Relaxed point defects in MoTe2As2 (P3m1)

Each is one defect in a periodic cell, named by the atoms that it adds and removes. Nearby atoms may have rearranged, and its site needn't be the most stable one. Unless it was free, the lattice is the bulk crystal's, which may come from another functional.

Te in place of one As atom (As23Mo12Te25, charge -2, atomic moments summing to 0.8 μB), loosely relaxed in r2SCAN+rVV10:
60
Lattice="0 0 11.746 10.692 6.173 0 0 12.346 0" pbc="T T T"
Mo 5.352 3.119 0.043
Mo 3.583 6.167 0.039
Mo 7.134 6.181 0.047
Mo 1.78 9.276 0.047
Mo 5.357 9.276 0.034
Mo 3.574 12.347 0.038
Mo 10.69 12.339 0.049
Mo 7.151 12.353 0.029
Mo 8.924 15.458 0.038
Mo 0.006 0.012 0.055
Mo 1.782 3.108 0.057
Mo 8.882 9.295 0.101
Te 3.573 2.066 1.832
Te 5.353 5.152 1.84
Te 8.924 5.16 1.845
Te 0.006 8.239 1.826
Te 3.567 8.238 1.822
Te 1.792 11.329 1.84
Te 5.367 11.327 1.812
Te 7.132 14.421 1.82
Te -0.001 2.071 1.866
Te 1.793 5.148 1.85
Te 7.112 8.23 1.853
Te 8.913 11.347 1.863
As 3.678 12.223 4.697
As 5.293 3.098 5.087
As 3.542 6.176 5.115
As 7.104 6.151 5.11
As 5.328 9.214 5.087
As 1.738 9.259 5.078
As 7.107 12.352 5.074
As 10.668 12.356 5.116
As 8.887 15.417 5.097
As 8.904 9.248 5.172
As 1.757 3.017 5.301
As 0.081 12.383 5.311
As 3.559 10.395 6.308
As 5.193 13.294 6.304
As 3.579 4.155 6.522
As 1.773 7.224 6.474
As 5.347 7.165 6.506
As 8.838 7.181 6.542
As 7.074 10.304 6.466
As 8.892 13.375 6.487
As 7.105 16.43 6.468
As 10.668 16.405 6.512
As 10.66 10.34 6.551
Te 1.663 1.108 7.159
Te 3.563 2.076 10.007
Te 1.785 5.143 10
Te 5.361 5.16 9.993
Te 8.924 5.167 9.999
Te 0.002 8.227 10.007
Te 3.566 8.241 10.001
Te 7.138 8.245 10.016
Te 1.774 11.327 10
Te 5.355 11.33 9.986
Te 8.916 11.313 10.005
Te 7.132 14.42 9.999
Te 10.641 8.272 10.061

Te in place of one As atom (As45Mo23Te47, charge +1), relaxed in r2SCAN+rVV10:
115
Lattice="1.782 9.2595 11.746 12.474 9.2595 0 -10.692 12.346 0" pbc="T T T"
Mo -1.781 3.086 0.026
Mo 1.783 3.084 0.024
Mo -3.563 6.174 0.025
Mo 0 6.172 0.027
Mo 3.566 6.17 0.028
Mo 7.128 6.172 0.027
Mo -5.346 9.26 0.027
Mo -1.783 9.261 0.025
Mo 1.782 9.257 0.024
Mo 5.345 9.259 0.024
Mo 8.911 9.261 0.029
Mo -7.129 12.347 0.022
Mo -3.566 12.348 0.029
Mo -0.003 12.346 0.027
Mo 3.565 12.347 0.024
Mo 7.128 12.348 0.024
Mo -5.346 15.432 0.025
Mo -1.786 15.434 0.027
Mo 1.782 15.436 0.027
Mo 5.349 15.435 0.024
Mo 0.002 18.518 0.031
Mo 3.566 18.52 0.027
Mo 1.785 21.606 0.026
Te 0.003 2.06 1.812
Te -1.782 5.147 1.811
Te 1.785 5.144 1.813
Te -3.562 8.233 1.814
Te 0.001 8.236 1.812
Te 3.566 8.234 1.812
Te 7.128 8.233 1.814
Te -5.347 11.322 1.813
Te -1.78 11.321 1.816
Te 1.785 11.32 1.812
Te 5.347 11.32 1.811
Te 8.91 11.323 1.813
Te -7.125 14.404 1.812
Te -3.563 14.408 1.816
Te 0.002 14.408 1.814
Te 3.568 14.407 1.813
Te 7.13 14.407 1.813
Te -5.343 17.49 1.817
Te -1.781 17.492 1.816
Te 1.788 17.493 1.817
Te 5.35 17.492 1.816
Te 0.005 20.582 1.814
Te 3.569 20.58 1.813
As -0.025 6.21 5.078
As 3.558 6.204 5.093
As -1.795 9.269 5.106
As 1.766 9.271 5.101
As 5.323 9.269 5.099
As -3.551 12.339 5.12
As -0.004 12.349 5.113
As 3.553 12.349 5.108
As 10.669 12.347 5.062
As 7.106 12.35 5.094
As -5.358 15.43 5.117
As -1.8 15.422 5.114
As 1.765 15.428 5.111
As 5.333 15.429 5.109
As 8.897 15.433 5.094
As -8.917 15.561 5.067
As -3.588 18.516 5.103
As -0.039 18.49 5.099
As 3.552 18.512 5.114
As 7.134 18.494 5.116
As 1.656 21.528 5.069
As 5.455 21.531 5.109
As -1.836 21.594 5.083
As 1.763 7.212 6.471
As -0.011 10.29 6.485
As 3.546 10.292 6.483
As 7.1 10.295 6.475
As -5.31 13.38 6.513
As -1.779 13.372 6.499
As 1.776 13.374 6.491
As 5.334 13.373 6.486
As 8.9 13.371 6.462
As -0.021 16.447 6.492
As 7.121 16.439 6.492
As -7.126 16.507 6.486
As -3.576 16.465 6.491
As 3.549 16.452 6.49
As 10.672 16.47 6.476
As -1.808 19.546 6.478
As 1.737 19.503 6.488
As 5.353 19.495 6.51
As 8.905 19.541 6.497
As -5.358 19.564 6.482
As -0.066 22.64 6.456
As 1.734 25.761 6.452
Te 3.539 22.636 6.551
Te 1.785 11.318 9.981
Te 5.35 11.32 9.98
Te -3.556 14.408 9.982
Te 0.005 14.405 9.983
Te 3.569 14.405 9.984
Te 7.133 14.406 9.983
Te -5.34 17.496 9.983
Te -1.779 17.493 9.982
Te 1.783 17.491 9.984
Te 5.35 17.487 9.984
Te 8.915 17.492 9.985
Te 12.478 17.491 9.986
Te -7.126 20.579 9.981
Te -3.56 20.579 9.983
Te -0.001 20.58 9.984
Te 3.566 20.577 9.99
Te 7.132 20.579 9.984
Te 10.697 20.578 9.983
Te -1.78 23.665 9.983
Te 1.782 23.668 9.99
Te 5.352 23.669 9.99
Te 0.004 26.753 9.984
Te 3.567 26.755 9.984

As in place of one Te atom (As47Mo23Te45, charge -1), relaxed in r2SCAN+rVV10:
115
Lattice="1.782 9.2595 11.746 12.474 9.2595 0 -10.692 12.346 0" pbc="T T T"
Mo -3.566 6.166 0.011
Mo -0.004 6.182 0.003
Mo 3.553 6.162 0.01
Mo 7.112 6.175 0.015
Mo -5.343 9.265 0.014
Mo -1.779 9.261 0.013
Mo 1.771 9.262 0.012
Mo 5.337 9.253 0.015
Mo 8.895 9.255 0.007
Mo -7.122 12.34 0.007
Mo -3.571 12.345 0.014
Mo 3.559 12.347 0.016
Mo 7.127 12.349 0.012
Mo -0.002 12.351 0.014
Mo -5.36 15.435 0.011
Mo -1.791 15.435 0.016
Mo 1.777 15.441 0.015
Mo 5.347 15.436 0.014
Mo -0.001 18.526 0.012
Mo 3.554 18.526 0.011
As -0.005 2.061 1.609
Te -1.761 5.102 1.782
Te 1.752 5.097 1.783
Te -3.559 8.224 1.801
Te -0.003 8.226 1.804
Te 3.551 8.221 1.8
Te 7.123 8.233 1.805
Te -5.351 11.32 1.806
Te -1.785 11.321 1.802
Te 1.778 11.319 1.804
Te 5.349 11.315 1.802
Te 8.955 11.322 1.784
Te -7.183 14.406 1.784
Te -3.58 14.407 1.803
Te -0.005 14.411 1.804
Te 3.564 14.41 1.802
Te 7.133 14.402 1.802
Te -5.363 17.486 1.805
Te -1.785 17.502 1.8
Te 1.779 17.506 1.804
Te 5.342 17.503 1.799
Te 0.023 20.623 1.783
Te 3.532 20.622 1.783
As 0.005 6.177 5.094
As 3.568 6.172 5.103
As -1.78 9.259 5.113
As 1.786 9.257 5.12
As 5.35 9.252 5.114
As -3.557 12.343 5.124
As 0.004 12.344 5.123
As 3.57 12.343 5.12
As 7.128 12.34 5.097
As 10.705 12.337 5.05
As -8.912 15.424 5.054
As -5.339 15.426 5.103
As -1.778 15.429 5.122
As 1.786 15.433 5.113
As 5.349 15.431 5.114
As 8.914 15.433 5.095
As -3.561 18.514 5.114
As 0.002 18.515 5.102
As 3.572 18.517 5.101
As 7.133 18.516 5.118
As -1.783 21.599 5.092
As 1.787 21.613 5.053
As 5.356 21.599 5.1
As 0.011 22.637 6.444
As 3.556 22.637 6.448
As 1.783 25.706 6.444
As 1.782 7.192 6.487
As -0.002 10.282 6.496
As 3.57 10.282 6.495
As 7.135 10.286 6.481
As -5.35 13.373 6.489
As -1.779 13.373 6.503
As 1.786 13.378 6.495
As 5.356 13.372 6.491
As 8.929 13.362 6.452
As -7.143 16.447 6.46
As -3.568 16.458 6.493
As 0.004 16.465 6.492
As 3.565 16.465 6.489
As 7.135 16.452 6.487
As 10.694 16.452 6.48
As -5.347 19.539 6.491
As -1.777 19.549 6.482
As 5.345 19.547 6.488
As 8.913 19.542 6.498
As 1.785 19.566 6.458
Te 1.775 11.318 9.872
Te 5.336 11.312 9.967
Te -3.563 14.404 9.97
Te 0.002 14.402 9.966
Te 3.553 14.399 9.964
Te 7.119 14.401 9.969
Te -5.348 17.499 9.974
Te -1.78 17.488 9.974
Te 1.779 17.497 9.962
Te 5.335 17.486 9.973
Te 8.898 17.488 9.968
Te 12.466 17.498 9.968
Te -7.132 20.586 9.969
Te -3.563 20.576 9.965
Te -0.003 20.581 9.972
Te 3.562 20.583 9.97
Te 7.125 20.576 9.976
Te 10.69 20.574 9.969
Te -1.791 23.666 9.974
Te 1.776 23.669 9.973
Te 5.345 23.668 9.976
Te -0.007 26.755 9.977
Te 3.56 26.757 9.97
Mo 1.775 9.334 11.726
Mo 0.057 12.31 11.726
Mo 3.495 12.309 11.726
